Relaxed structures from a DFT study of these cases:
- the reaction O-H* + HfCl4 → O-HfCl3* + HCl at a full inhibitor layer of (dimethylamino)trimethylsilane (bound by SiMe3(NMe2) + H* → SiC3H9* + C2H7N; 2.8 per nm²), less one molecule per cell, on amorphous SiO2 with 4.1 OH per nm²
- HfCl4 adsorbed on a full inhibitor layer of (dimethylamino)trimethylsilane (bound by SiMe3(NMe2) + H* → SiC3H9* + C2H7N; 2.8 per nm²), less one molecule per cell, on amorphous SiO2 with 4.1 OH per nm²
- the reaction O-[C3H9Si]* + HfCl4 → O-HfCl3* + [C3H9Si]Cl at a full inhibitor layer of (dimethylamino)trimethylsilane (bound by SiMe3(NMe2) + H* → SiC3H9* + C2H7N; 2.8 per nm²), less one molecule per cell, on amorphous SiO2 with 4.1 OH per nm²
- the reaction O-H* + HfCl4 → O-HfCl3* + HCl at a full inhibitor layer of (dimethylamino)trimethylsilane (bound by SiMe3(NMe2) + H* → SiC3H9* + C2H7N; 2.8 per nm²) on amorphous SiO2 with 4.1 OH per nm²
- HfCl4 adsorbed on a full inhibitor layer of (dimethylamino)trimethylsilane (bound by SiMe3(NMe2) + H* → SiC3H9* + C2H7N; 2.8 per nm²) on amorphous SiO2 with 4.1 OH per nm²
- the reaction O-[C3H9Si]* + HfCl4 → O-HfCl3* + [C3H9Si]Cl at a full inhibitor layer of (dimethylamino)trimethylsilane (bound by SiMe3(NMe2) + H* → SiC3H9* + C2H7N; 2.8 per nm²) on amorphous SiO2 with 4.1 OH per nm²

They can include metastable forms and reference structures, such as a clean host or a free molecule. Learned potentials proposed many of the starting structures, and made any amorphous part.

A slab (C12Cl4H44HfO60Si33), relaxed in r2SCAN+rVV10 with the first 34 atoms held:
154
Lattice="12.0481 0 0 -0.1842 12.0409 0 0 0 27.5" pbc="T T F"
H 6.495 8.504 6
H 1.397 2.37 6.221
H 5.891 4.253 6.189
H 11.44 11.547 6.235
O 0.269 11.591 6.618
O 0.771 2.226 6.933
O 8.161 3.645 7.092
H 10.633 4.226 7.212
Si 6.606 3.958 7.436
Si 6.571 8.685 7.449
Si 0.771 0.764 7.654
O 7.192 10.182 7.743
H 2.94 4.14 7.884
Si 9.444 3.98 8.027
O 5.941 2.668 8.148
O 7.549 7.546 8.092
O 5.076 8.57 8.086
O 2.237 0.405 8.21
O 6.488 5.182 8.481
O 9.145 0.083 8.704
O 11.695 0.874 8.784
O 9.067 5.368 8.81
O 3.884 10.753 8.875
O 9.703 2.679 8.951
Si 7.654 6.183 8.968
Si 7.948 10.878 9
Si 3.326 0.06 9.347
Si 10.2 1.178 9.301
Si 4.285 9.267 9.312
O 8.806 9.659 9.647
O 2.968 8.441 9.835
O 6.863 11.426 10.101
O 5.329 9.28 10.562
O 2.308 11.819 10.685
Si 3.008 4.298 9.328
O 3.025 5.895 9.452
O 4.472 1.161 9.663
Si 5.357 2.517 9.658
O 4.372 3.741 9.991
O 1.794 3.602 10.148
O 7.3 6.456 10.517
Si 2.853 7.017 10.569
O 6.547 2.642 10.758
O 10.338 1.1 10.91
Si 9.213 9.492 11.213
O 1.41 6.765 11.269
O 10.683 10.051 11.506
O 11.746 3.258 11.578
O 4.142 7.028 11.573
Si 1.315 3.314 11.673
O 9.022 7.972 11.703
Si 7.11 11.48 11.717
O 9.047 3.179 11.767
Si 10.455 2.361 11.938
Si 7.688 7.084 11.941
Si 4.979 8.392 11.909
Si 7.599 2.467 11.972
Si 2.008 0.293 12.132
O 7.894 0.882 12.075
O 8.194 10.37 12.096
O 1.988 1.925 12.209
O 0.326 11.834 12.402
O 6.42 7.964 12.522
O 1.742 4.569 12.64
Si 1.191 6.107 12.746
Si 11.382 10.646 12.84
O 5.902 11.224 12.771
O 4.006 9.241 12.871
O 8.004 5.97 13.051
O 2.78 11.62 13.233
O 10.691 1.859 13.448
O 7.052 2.88 13.442
O 11.743 6.07 13.37
O 0.174 9.38 13.398
O 1.946 7.211 13.684
Si 3.364 10.276 13.934
O 10.32 11.318 13.889
Si 1.132 8.474 14.348
Si 5.914 11.336 14.412
Si 10.191 0.765 14.53
Si 8.341 6.191 14.634
H 6.648 7.629 14.707
O 6.061 0.855 14.803
O 8.638 1.155 14.83
Si 7.233 1.963 14.783
H 4.129 3.173 14.79
H 4.854 4.788 14.805
O 9.742 7.005 14.759
O 2.271 9.504 14.84
Si 11.268 6.499 14.888
H 1.926 1.002 14.982
O 4.523 10.719 14.956
O 7.118 10.549 15.126
O 7.134 7.052 15.307
C 4.403 4.014 15.432
O 8.614 4.831 15.419
O 0.13 7.77 15.405
H 1.289 2.525 15.605
H 7.925 4.209 15.718
H 3.478 4.424 15.848
O 10.938 0.872 15.941
C 1.631 1.527 15.893
O 11.472 5.283 15.907
H 0.056 10.29 16.03
O 6.973 2.906 16.071
H 9.29 8.673 16.255
H 9.939 10.305 16.339
H 2.529 1.636 16.502
Si 7.544 10.352 16.729
Si 0.291 0.61 16.799
Si 5.556 3.492 16.794
C 9.226 9.617 16.792
Cl 3.515 7.355 16.914
C 0.428 10.822 16.903
H 1.497 10.628 16.987
H 5.293 9.602 17.125
H 8.467 0.612 17.339
H 4.592 1.253 17.3
H 10.198 2.883 17.295
H 6.412 5.771 17.283
H 6.399 8.194 17.255
C 6.248 9.239 17.522
H 6.726 0.418 17.587
Si 11.323 5.097 17.557
H 1.416 3.838 17.682
C 7.506 11.958 17.664
H 9.082 4.156 17.775
H 9.534 9.452 17.827
H -0.064 10.391 17.777
C 4.808 2.165 17.858
C 10.085 3.761 17.933
C 6.094 4.906 17.866
H 1.645 5.565 17.957
H 9.675 6.885 17.975
H 11.318 7.545 18.018
C 0.992 4.716 18.173
H 3.867 2.531 18.279
C 10.702 6.689 18.298
H 6.911 4.607 18.527
H 5.261 5.219 18.5
C 0.092 1.185 18.554
H 6.327 9.385 18.603
H 5.46 1.908 18.696
H 0.075 2.263 18.687
H 7.675 11.744 18.724
Hf 3.753 8.543 18.9
H 11.225 0.772 18.989
H 10.162 3.44 18.974
Cl 3.644 10.873 18.959
H 0.935 0.786 19.127
H 1.012 4.547 19.253
H 10.696 6.622 19.389
Cl 1.724 8.048 19.878
Cl 5.201 7.592 20.439

A slab (C12Cl4H44HfO60Si33), relaxed in r2SCAN+rVV10 with the first 34 atoms held:
154
Lattice="12.0481 0 0 -0.1842 12.0409 0 0 0 27.5" pbc="T T F"
H 6.495 8.504 6
H 1.397 2.37 6.221
H 5.891 4.253 6.189
H 11.44 11.547 6.235
O 0.269 11.591 6.618
O 0.771 2.226 6.933
O 8.161 3.645 7.092
H 10.633 4.226 7.212
Si 6.606 3.958 7.436
Si 6.571 8.685 7.449
Si 0.771 0.764 7.654
O 7.192 10.182 7.743
H 2.94 4.14 7.884
Si 9.444 3.98 8.027
O 5.941 2.668 8.148
O 7.549 7.546 8.092
O 5.076 8.57 8.086
O 2.237 0.405 8.21
O 6.488 5.182 8.481
O 9.145 0.083 8.704
O 11.695 0.874 8.784
O 9.067 5.368 8.81
O 3.884 10.753 8.875
O 9.703 2.679 8.951
Si 7.654 6.183 8.968
Si 7.948 10.878 9
Si 3.326 0.06 9.347
Si 10.2 1.178 9.301
Si 4.285 9.267 9.312
O 8.806 9.659 9.647
O 2.968 8.441 9.835
O 6.863 11.426 10.101
O 5.329 9.28 10.562
O 2.308 11.819 10.685
Si 3.004 4.3 9.327
O 2.998 5.895 9.464
O 4.467 1.166 9.662
Si 5.351 2.522 9.653
O 4.372 3.751 9.986
O 1.797 3.588 10.142
O 7.301 6.455 10.516
Si 2.839 7.022 10.581
O 6.541 2.647 10.748
O 10.335 1.105 10.909
Si 9.216 9.498 11.216
O 1.397 6.772 11.291
O 10.684 10.052 11.533
O 11.746 3.267 11.559
O 4.135 7.029 11.576
O 9.038 3.196 11.744
Si 1.314 3.31 11.666
O 9.024 7.978 11.699
Si 7.112 11.488 11.718
Si 10.447 2.381 11.918
Si 7.692 7.087 11.938
Si 4.982 8.389 11.907
Si 7.595 2.476 11.958
Si 2.01 0.288 12.137
O 7.895 0.893 12.065
O 8.199 10.379 12.097
O 1.99 1.923 12.211
O 0.321 11.849 12.4
O 6.422 7.961 12.519
O 1.736 4.564 12.635
Si 1.18 6.098 12.766
O 5.912 11.232 12.778
O 4.016 9.249 12.863
Si 11.38 10.667 12.861
O 8.021 5.976 13.046
O 2.763 11.606 13.251
O 10.676 1.898 13.431
O 7.037 2.895 13.421
O 11.748 6.042 13.432
O 0.194 9.416 13.429
O 1.936 7.199 13.701
Si 3.38 10.267 13.943
O 10.325 11.361 13.905
Si 1.141 8.477 14.361
Si 5.927 11.347 14.421
Si 10.173 0.815 14.52
H 4.268 3.515 14.585
Si 8.351 6.198 14.629
O 6.045 0.871 14.796
O 8.615 1.179 14.812
Si 7.211 1.984 14.768
H 1.521 2.132 14.759
H 5.077 5.074 14.8
O 9.737 7.039 14.765
H 6.67 7.655 14.751
Si 11.259 6.526 14.932
O 2.324 9.449 14.852
O 4.54 10.716 14.958
O 7.143 10.582 15.136
C 4.528 4.284 15.319
O 7.126 7.02 15.313
H 0.942 11.314 15.272
O 8.641 4.832 15.399
O 0.13 7.799 15.426
H 0.715 3.378 15.708
H 7.95 4.212 15.696
H 3.593 4.716 15.686
C 1.288 2.452 15.779
O 10.906 1.001 15.93
O 6.951 2.941 16.047
O 11.422 5.354 16.01
H 9.519 8.921 16.177
H 2.238 2.67 16.269
C 0.993 11.52 16.34
H 10.055 10.59 16.381
Si 0.354 1.1 16.647
H 2.048 11.527 16.617
Si 5.533 3.583 16.718
Si 7.626 10.413 16.733
C 9.377 9.828 16.764
H 0.508 10.69 16.862
H 4.338 1.415 16.97
Cl 3.428 7.43 17.081
H 5.449 9.49 17.228
H 8.366 0.733 17.349
H 10.084 2.95 17.318
H 6.632 8.169 17.267
H 6.629 5.693 17.425
H 6.643 0.393 17.577
C 4.622 2.241 17.626
Si 11.127 5.201 17.646
C 6.455 9.204 17.553
C 7.463 12.017 17.664
H 8.917 4.166 17.814
H 9.396 6.963 17.836
H 9.666 9.615 17.797
C 6.094 4.88 17.92
C 9.934 3.81 17.971
H 1.263 4.068 18.027
H 3.71 2.652 18.069
H 11.013 7.645 18.066
H 1.367 5.809 18.285
C 10.379 6.783 18.281
H 5.223 1.84 18.444
C 0.74 4.929 18.446
H 5.226 5.316 18.422
C 0.163 1.31 18.484
H 6.541 9.306 18.638
H 6.739 4.45 18.69
H 7.637 11.815 18.726
H 11.915 2.303 18.81
H 11.475 0.594 18.859
Cl 3.723 10.978 18.9
H 1.121 1.07 18.956
H 10.012 3.471 19.007
Hf 3.486 8.676 19.027
H 10.246 6.727 19.365
H 0.644 4.778 19.524
Cl 1.379 8.415 19.914
Cl 4.903 7.725 20.578

A slab (C12Cl4H44HfO60Si33), relaxed in r2SCAN+rVV10 with the first 34 atoms held:
154
Lattice="12.0481 0 0 -0.1842 12.0409 0 0 0 27.5" pbc="T T F"
H 6.495 8.504 6
H 1.397 2.37 6.221
H 5.891 4.253 6.189
H 11.44 11.547 6.235
O 0.269 11.591 6.618
O 0.771 2.226 6.933
O 8.161 3.645 7.092
H 10.633 4.226 7.212
Si 6.606 3.958 7.436
Si 6.571 8.685 7.449
Si 0.771 0.764 7.654
O 7.192 10.182 7.743
H 2.94 4.14 7.884
Si 9.444 3.98 8.027
O 5.941 2.668 8.148
O 7.549 7.546 8.092
O 5.076 8.57 8.086
O 2.237 0.405 8.21
O 6.488 5.182 8.481
O 9.145 0.083 8.704
O 11.695 0.874 8.784
O 9.067 5.368 8.81
O 3.884 10.753 8.875
O 9.703 2.679 8.951
Si 7.654 6.183 8.968
Si 7.948 10.878 9
Si 3.326 0.06 9.347
Si 10.2 1.178 9.301
Si 4.285 9.267 9.312
O 8.806 9.659 9.647
O 2.968 8.441 9.835
O 6.863 11.426 10.101
O 5.329 9.28 10.562
O 2.308 11.819 10.685
Si 3.008 4.298 9.328
O 3.023 5.894 9.454
O 4.472 1.161 9.663
Si 5.357 2.517 9.657
O 4.373 3.741 9.991
O 1.793 3.6 10.146
O 7.3 6.457 10.516
Si 2.852 7.017 10.571
O 6.547 2.643 10.757
O 10.338 1.1 10.91
Si 9.212 9.492 11.213
O 1.408 6.768 11.272
O 10.683 10.053 11.505
O 11.746 3.26 11.579
O 4.142 7.028 11.574
Si 1.315 3.315 11.672
O 9.022 7.973 11.704
Si 7.109 11.48 11.717
O 9.046 3.178 11.77
Si 10.455 2.361 11.939
Si 7.689 7.084 11.941
Si 4.979 8.392 11.91
Si 7.598 2.466 11.974
Si 2.009 0.292 12.132
O 7.894 0.881 12.073
O 8.193 10.37 12.096
O 1.987 1.924 12.209
O 0.328 11.83 12.403
O 6.42 7.963 12.523
O 1.744 4.569 12.638
Si 1.192 6.107 12.749
Si 11.382 10.644 12.84
O 5.902 11.225 12.772
O 4.006 9.243 12.872
O 8.005 5.967 13.047
O 2.783 11.622 13.233
O 10.695 1.856 13.447
O 7.046 2.876 13.442
O 11.745 6.068 13.374
O 0.172 9.376 13.396
O 1.948 7.21 13.688
Si 3.364 10.277 13.936
O 10.322 11.316 13.891
Si 1.131 8.473 14.35
Si 5.913 11.336 14.413
Si 10.191 0.764 14.53
Si 8.345 6.176 14.63
H 6.644 7.605 14.718
O 6.059 0.854 14.807
O 8.637 1.151 14.823
Si 7.233 1.961 14.784
H 4.162 3.204 14.79
H 4.887 4.818 14.83
O 9.742 6.996 14.758
O 2.266 9.509 14.84
Si 11.269 6.498 14.893
H 1.885 1.032 14.961
O 4.523 10.716 14.958
O 7.119 10.548 15.125
O 7.135 7.027 15.312
C 4.43 4.038 15.445
O 8.626 4.81 15.401
O 0.128 7.772 15.406
H 1.304 2.545 15.653
H 7.938 4.195 15.715
O 10.933 0.878 15.943
C 1.625 1.528 15.898
H 3.503 4.443 15.859
O 11.479 5.286 15.913
H 0.05 10.296 16.019
O 6.984 2.902 16.076
H 9.925 10.197 16.242
H 9.226 8.588 16.309
H 2.541 1.593 16.489
Si 7.549 10.344 16.725
Si 0.285 0.612 16.802
Si 5.574 3.494 16.806
C 9.212 9.57 16.776
Cl 3.517 7.363 16.906
C 0.408 10.822 16.901
H 1.474 10.62 17.007
H 5.283 9.648 17.135
H 6.356 8.211 17.239
H 4.616 1.249 17.284
H 10.209 2.88 17.289
H 6.535 5.725 17.322
H 8.541 0.576 17.35
C 6.232 9.256 17.519
H 6.792 0.446 17.575
Si 11.336 5.091 17.563
H 1.433 3.84 17.666
C 7.552 11.95 17.662
H 9.093 4.149 17.781
H 9.559 9.47 17.807
H -0.104 10.39 17.764
C 4.816 2.159 17.852
C 10.097 3.753 17.933
C 6.125 4.89 17.893
H 1.656 5.563 17.975
H 9.689 6.877 18.002
H 11.333 7.537 18.043
C 1.006 4.708 18.173
H 3.864 2.515 18.261
C 10.717 6.678 18.318
H 5.272 5.265 18.463
C 0.096 1.185 18.56
H 6.875 4.554 18.613
H 6.324 9.384 18.601
H 5.455 1.9 18.699
H 0.121 2.262 18.698
H 7.697 11.725 18.724
Hf 3.743 8.578 18.878
Cl 3.623 10.908 18.936
H 11.213 0.807 18.99
H 10.177 3.425 18.972
H 0.921 0.751 19.134
H 1.025 4.518 19.25
H 10.717 6.602 19.409
Cl 1.711 8.084 19.851
Cl 5.179 7.637 20.435

A slab (C12H44O60Si33), relaxed in r2SCAN+rVV10 with the first 34 atoms held:
149
Lattice="12.0481 0 0 -0.1842 12.0409 0 0 0 27.5" pbc="T T F"
H 6.495 8.504 6
H 1.397 2.37 6.221
H 5.891 4.253 6.189
H 11.44 11.547 6.235
O 0.269 11.591 6.618
O 0.771 2.226 6.933
O 8.161 3.645 7.092
H 10.633 4.226 7.212
Si 6.606 3.958 7.436
Si 6.571 8.685 7.449
Si 0.771 0.764 7.654
O 7.192 10.182 7.743
H 2.94 4.14 7.884
Si 9.444 3.98 8.027
O 5.941 2.668 8.148
O 7.549 7.546 8.092
O 5.076 8.57 8.086
O 2.237 0.405 8.21
O 6.488 5.182 8.481
O 9.145 0.083 8.704
O 11.695 0.874 8.784
O 9.067 5.368 8.81
O 3.884 10.753 8.875
O 9.703 2.679 8.951
Si 7.654 6.183 8.968
Si 7.948 10.878 9
Si 3.326 0.06 9.347
Si 10.2 1.178 9.301
Si 4.285 9.267 9.312
O 8.806 9.659 9.647
O 2.968 8.441 9.835
O 6.863 11.426 10.101
O 5.329 9.28 10.562
O 2.308 11.819 10.685
Si 3.007 4.299 9.329
O 3.021 5.895 9.455
O 4.472 1.162 9.663
Si 5.357 2.518 9.658
O 4.371 3.741 9.989
O 1.793 3.607 10.153
O 7.299 6.459 10.515
Si 2.856 7.019 10.572
O 6.545 2.647 10.761
O 10.333 1.096 10.909
Si 9.213 9.491 11.213
O 1.415 6.774 11.278
O 10.685 10.049 11.501
O 11.748 3.248 11.584
O 4.145 7.029 11.575
Si 1.315 3.315 11.678
O 9.022 7.972 11.704
Si 7.11 11.478 11.718
O 9.048 3.176 11.771
Si 10.454 2.354 11.941
Si 7.689 7.081 11.942
Si 4.982 8.394 11.912
Si 7.598 2.466 11.974
Si 2.003 0.298 12.128
O 7.89 0.881 12.073
O 8.2 10.373 12.097
O 2.001 1.93 12.214
O 0.308 11.866 12.376
O 6.422 7.962 12.524
O 1.728 4.573 12.648
Si 1.184 6.113 12.75
Si 11.393 10.658 12.821
O 5.907 11.215 12.775
O 4.003 9.236 12.878
O 8.008 5.956 13.04
O 2.751 11.6 13.231
O 0.235 9.411 13.349
O 10.689 1.844 13.447
O 7.055 2.874 13.447
O 11.729 6.095 13.358
O 1.942 7.205 13.703
Si 3.36 10.272 13.942
O 10.34 11.301 13.898
Si 1.138 8.492 14.334
Si 5.917 11.324 14.418
Si 10.192 0.749 14.529
Si 8.337 6.152 14.629
H 6.655 7.599 14.74
O 6.067 0.847 14.804
O 8.638 1.131 14.82
Si 7.243 1.948 14.783
H 4.147 3.056 14.781
H 4.858 4.676 14.772
O 9.719 6.997 14.758
Si 11.256 6.537 14.874
O 2.282 9.494 14.871
H 1.908 0.751 15.028
O 4.512 10.737 14.951
O 7.103 10.523 15.144
O 7.097 6.959 15.309
C 4.404 3.912 15.41
O 8.645 4.79 15.4
O 0.091 7.832 15.371
H 1.401 2.341 15.587
H 7.965 4.179 15.734
H 3.471 4.321 15.806
O 10.929 0.881 15.943
C 1.658 1.331 15.918
O 11.534 5.353 15.913
O 6.994 2.886 16.081
H -0.068 10.228 16.097
H 9.703 9.528 16.173
H 2.564 1.39 16.523
Si 0.241 0.55 16.833
Si 5.556 3.433 16.789
H 8.742 8.198 16.81
Si 7.417 10.27 16.775
C 8.958 9.258 16.924
H 5.709 8.483 16.99
C 0.235 10.75 17.003
H 1.267 10.466 17.224
H 4.704 1.153 17.294
H 6.426 5.71 17.256
H 8.801 0.335 17.359
H 1.54 3.669 17.42
H 7.057 0.561 17.5
H 10.189 3.146 17.464
C 5.955 9.397 17.535
Si 11.606 5.189 17.565
H 5.066 10.03 17.555
H 1.997 5.356 17.667
C 7.684 11.892 17.656
C 6.028 4.883 17.846
H 11.649 10.375 17.809
C 4.862 2.075 17.856
H 9.283 4.574 17.949
H 9.399 9.418 17.911
C 1.28 4.582 17.956
C 10.231 4.047 18.079
H 0.093 7.558 18.105
H 10.402 7.275 18.154
H 3.9 2.391 18.27
H 5.147 5.25 18.381
C 11.373 6.839 18.397
C 0.037 1.223 18.555
H 0.103 2.305 18.627
H 6.772 4.596 18.593
H 6.192 9.113 18.564
H 5.526 1.856 18.695
H 7.738 11.69 18.73
H 11.123 0.914 18.973
H 1.408 4.396 19.026
H 10.314 3.749 19.126
H 0.822 0.795 19.186
H 11.416 6.716 19.483

A slab (C12H44O60Si33), relaxed in r2SCAN+rVV10 with the first 34 atoms held:
149
Lattice="12.0481 0 0 -0.1842 12.0409 0 0 0 27.5" pbc="T T F"
H 6.495 8.504 6
H 1.397 2.37 6.221
H 5.891 4.253 6.189
H 11.44 11.547 6.235
O 0.269 11.591 6.618
O 0.771 2.226 6.933
O 8.161 3.645 7.092
H 10.633 4.226 7.212
Si 6.606 3.958 7.436
Si 6.571 8.685 7.449
Si 0.771 0.764 7.654
O 7.192 10.182 7.743
H 2.94 4.14 7.884
Si 9.444 3.98 8.027
O 5.941 2.668 8.148
O 7.549 7.546 8.092
O 5.076 8.57 8.086
O 2.237 0.405 8.21
O 6.488 5.182 8.481
O 9.145 0.083 8.704
O 11.695 0.874 8.784
O 9.067 5.368 8.81
O 3.884 10.753 8.875
O 9.703 2.679 8.951
Si 7.654 6.183 8.968
Si 7.948 10.878 9
Si 3.326 0.06 9.347
Si 10.2 1.178 9.301
Si 4.285 9.267 9.312
O 8.806 9.659 9.647
O 2.968 8.441 9.835
O 6.863 11.426 10.101
O 5.329 9.28 10.562
O 2.308 11.819 10.685
Si 3.009 4.298 9.328
O 3.029 5.895 9.453
O 4.472 1.161 9.663
Si 5.357 2.516 9.658
O 4.372 3.74 9.992
O 1.793 3.606 10.149
O 7.296 6.457 10.515
Si 2.856 7.017 10.57
O 6.547 2.642 10.758
O 10.334 1.097 10.91
Si 9.207 9.491 11.216
O 1.412 6.765 11.267
O 10.678 10.047 11.515
O 11.748 3.251 11.58
O 4.142 7.031 11.577
Si 1.315 3.313 11.673
O 9.018 7.971 11.704
Si 7.106 11.482 11.719
O 9.048 3.179 11.767
Si 10.453 2.357 11.939
Si 7.684 7.081 11.94
Si 4.979 8.396 11.913
Si 7.6 2.468 11.973
Si 1.998 0.293 12.127
O 7.893 0.883 12.077
O 8.191 10.371 12.098
O 1.996 1.926 12.208
O 0.304 11.86 12.377
O 6.42 7.964 12.523
O 1.734 4.569 12.643
Si 1.185 6.108 12.742
Si 11.383 10.66 12.836
O 5.897 11.229 12.77
O 4.007 9.242 12.879
O 8.001 5.959 13.042
O 2.74 11.598 13.236
O 7.056 2.886 13.442
O 11.732 6.083 13.353
O 0.214 9.413 13.382
O 10.685 1.857 13.45
O 1.94 7.205 13.688
Si 3.357 10.272 13.945
O 10.331 11.319 13.904
Si 1.137 8.482 14.34
Si 5.905 11.343 14.414
Si 10.185 0.768 14.537
Si 8.336 6.168 14.627
H 4.156 3.196 14.724
O 9.726 7.002 14.746
H 6.681 7.648 14.747
O 6.055 0.866 14.797
H 1.706 1.056 14.809
O 8.633 1.156 14.834
Si 7.232 1.966 14.783
H 4.887 4.806 14.779
Si 11.256 6.519 14.869
O 2.29 9.477 14.869
O 4.505 10.75 14.954
O 7.097 10.551 15.135
O 7.116 6.999 15.311
C 4.416 4.027 15.385
O 8.63 4.81 15.408
O 0.109 7.798 15.383
H 1.367 2.549 15.669
H 7.944 4.196 15.726
C 1.618 1.493 15.804
H 3.482 4.435 15.782
O 11.49 5.318 15.899
O 10.927 0.896 15.952
H 0.063 10.299 16.036
O 6.969 2.91 16.074
H 2.601 1.428 16.27
H 9.832 10.076 16.254
H 9.088 8.495 16.42
Si 0.296 0.625 16.777
Si 5.537 3.488 16.768
C 9.106 9.501 16.831
Si 7.453 10.315 16.761
C 0.376 10.833 16.93
H 5.946 8.353 17.01
H 1.424 10.593 17.119
H 4.617 1.224 17.233
H 10.249 2.965 17.344
H 6.486 5.722 17.285
H 8.605 0.493 17.374
H 6.846 0.514 17.535
C 6.096 9.299 17.532
H 5.149 9.844 17.535
H 1.548 3.901 17.551
Si 11.435 5.151 17.552
C 7.553 11.942 17.668
C 4.771 2.143 17.801
H 1.77 5.628 17.839
H 11.83 10.44 17.758
H 9.186 4.272 17.851
C 6.04 4.905 17.855
H 9.462 9.449 17.862
C 10.181 3.846 17.983
H 11.525 7.595 18.047
C 1.138 4.767 18.074
H 9.867 6.985 18.089
H 3.796 2.481 18.168
C 10.902 6.75 18.346
H 5.163 5.303 18.372
C 0.172 1.259 18.521
H 0.204 2.341 18.617
H 6.753 4.579 18.617
H 6.353 9.067 18.569
H 5.388 1.91 18.672
H 7.64 11.727 18.738
H 11.303 0.901 18.997
H 10.277 3.526 19.023
H 1.015 0.846 19.083
H 1.216 4.582 19.149
H 10.955 6.656 19.435

A slab (C12Cl4H44HfO60Si33), relaxed in r2SCAN+rVV10 with the first 34 atoms held:
154
Lattice="12.0481 0 0 -0.1842 12.0409 0 0 0 27.5" pbc="T T F"
H 6.495 8.504 6
H 1.397 2.37 6.221
H 5.891 4.253 6.189
H 11.44 11.547 6.235
O 0.269 11.591 6.618
O 0.771 2.226 6.933
O 8.161 3.645 7.092
H 10.633 4.226 7.212
Si 6.606 3.958 7.436
Si 6.571 8.685 7.449
Si 0.771 0.764 7.654
O 7.192 10.182 7.743
H 2.94 4.14 7.884
Si 9.444 3.98 8.027
O 5.941 2.668 8.148
O 7.549 7.546 8.092
O 5.076 8.57 8.086
O 2.237 0.405 8.21
O 6.488 5.182 8.481
O 9.145 0.083 8.704
O 11.695 0.874 8.784
O 9.067 5.368 8.81
O 3.884 10.753 8.875
O 9.703 2.679 8.951
Si 7.654 6.183 8.968
Si 7.948 10.878 9
Si 3.326 0.06 9.347
Si 10.2 1.178 9.301
Si 4.285 9.267 9.312
O 8.806 9.659 9.647
O 2.968 8.441 9.835
O 6.863 11.426 10.101
O 5.329 9.28 10.562
O 2.308 11.819 10.685
Si 3.038 4.301 9.322
O 3.08 5.896 9.448
O 4.474 1.156 9.66
Si 5.363 2.503 9.653
O 4.391 3.733 10.001
O 1.811 3.606 10.121
O 7.341 6.412 10.547
Si 2.867 7.016 10.56
O 6.568 2.595 10.735
O 10.358 1.113 10.906
O 1.408 6.749 11.222
Si 9.199 9.476 11.213
O 10.648 10.092 11.485
O 11.786 3.277 11.569
O 4.125 7.048 11.597
O 9.072 3.191 11.692
Si 1.355 3.326 11.652
O 9.046 7.951 11.687
Si 7.111 11.464 11.72
Si 7.656 2.432 11.912
Si 10.485 2.389 11.912
Si 4.98 8.406 11.926
Si 7.707 7.074 11.979
Si 1.962 0.313 12.108
O 7.952 0.85 12.069
O 8.151 10.315 12.104
O 2.026 1.943 12.194
O 0.245 11.944 12.319
O 6.424 7.963 12.502
O 1.832 4.581 12.598
Si 1.215 6.097 12.7
Si 11.339 10.737 12.796
O 5.901 11.249 12.78
O 4.018 9.267 12.903
O 8.039 6.049 13.183
O 2.652 11.594 13.231
O 11.785 5.945 13.336
O 0.208 9.515 13.328
O 10.662 1.935 13.439
O 7.129 2.859 13.379
H 5.736 4.842 13.432
O 1.889 7.257 13.637
H 4.02 4.949 13.818
O 10.262 11.389 13.84
Si 3.297 10.288 13.939
C 5.027 5.047 14.231
Si 1.053 8.523 14.284
Si 5.871 11.339 14.423
Si 10.244 0.83 14.542
H 3.925 2.058 14.539
H 5.169 6.08 14.553
H 7.696 8.737 14.631
Si 8.414 6.503 14.723
O 6.189 0.85 14.808
Si 7.295 2.005 14.754
O 8.405 8.111 14.824
Si 11.497 6.284 14.922
O 2.229 9.482 14.861
O 4.411 10.874 14.928
O 8.718 1.276 14.977
O 9.93 6.106 15.102
O -0.055 7.824 15.229
O 6.93 10.42 15.22
C 3.897 2.548 15.513
H 2.915 3.024 15.606
Si 5.175 3.873 15.657
O 11.181 0.896 15.825
O 7.514 5.706 15.795
O 6.753 3.122 15.856
O 0.297 5.366 15.936
H 3.989 1.784 16.285
H 10.857 10.002 16.255
H 2.084 0.322 16.441
H 2.804 6.946 16.366
H 6.074 7.67 16.397
H 4.634 8.707 16.521
H 0.536 10.05 16.62
C 5.624 8.508 16.934
Si 6.702 10.022 16.872
Cl 9.854 3.625 17.047
H 4.026 5.378 17.032
C 11.598 10.362 16.968
Si 11.801 0.17 17.188
H 8.906 8.932 17.154
C 1.535 0.667 17.322
Hf 7.739 4.498 17.349
C 4.905 4.772 17.272
C 2.215 7.074 17.279
H 1.8 8.084 17.256
H 1.672 1.742 17.412
H 4.875 11.663 17.357
Si 0.845 5.812 17.461
C 8.357 9.738 17.638
H 8.96 10.645 17.597
H 6.652 0.33 17.666
H 2.221 3.762 17.715
H 5.585 5.543 17.664
C 5.879 11.453 17.731
H 10.992 7.355 17.885
H 11.414 9.847 17.914
H 5.497 8.193 17.974
H 4.63 4.109 18.088
H 2.9 7.027 18.129
H 1.991 0.196 18.198
C 1.451 4.271 18.295
H 9.736 0.676 18.488
H 0.627 3.572 18.45
C 11.525 6.586 18.451
C 10.813 0.718 18.666
H 8.226 9.476 18.692
H 10.794 5.855 18.795
H 5.791 11.213 18.795
Cl 7.955 6.235 18.913
H 11.048 1.744 18.953
Cl 6.954 2.883 18.988
H 1.881 4.509 19.271
H -0.099 7.071 19.335
H 11.034 0.074 19.521
H 5.694 4.266 20.357
Cl 4.794 5.008 20.921
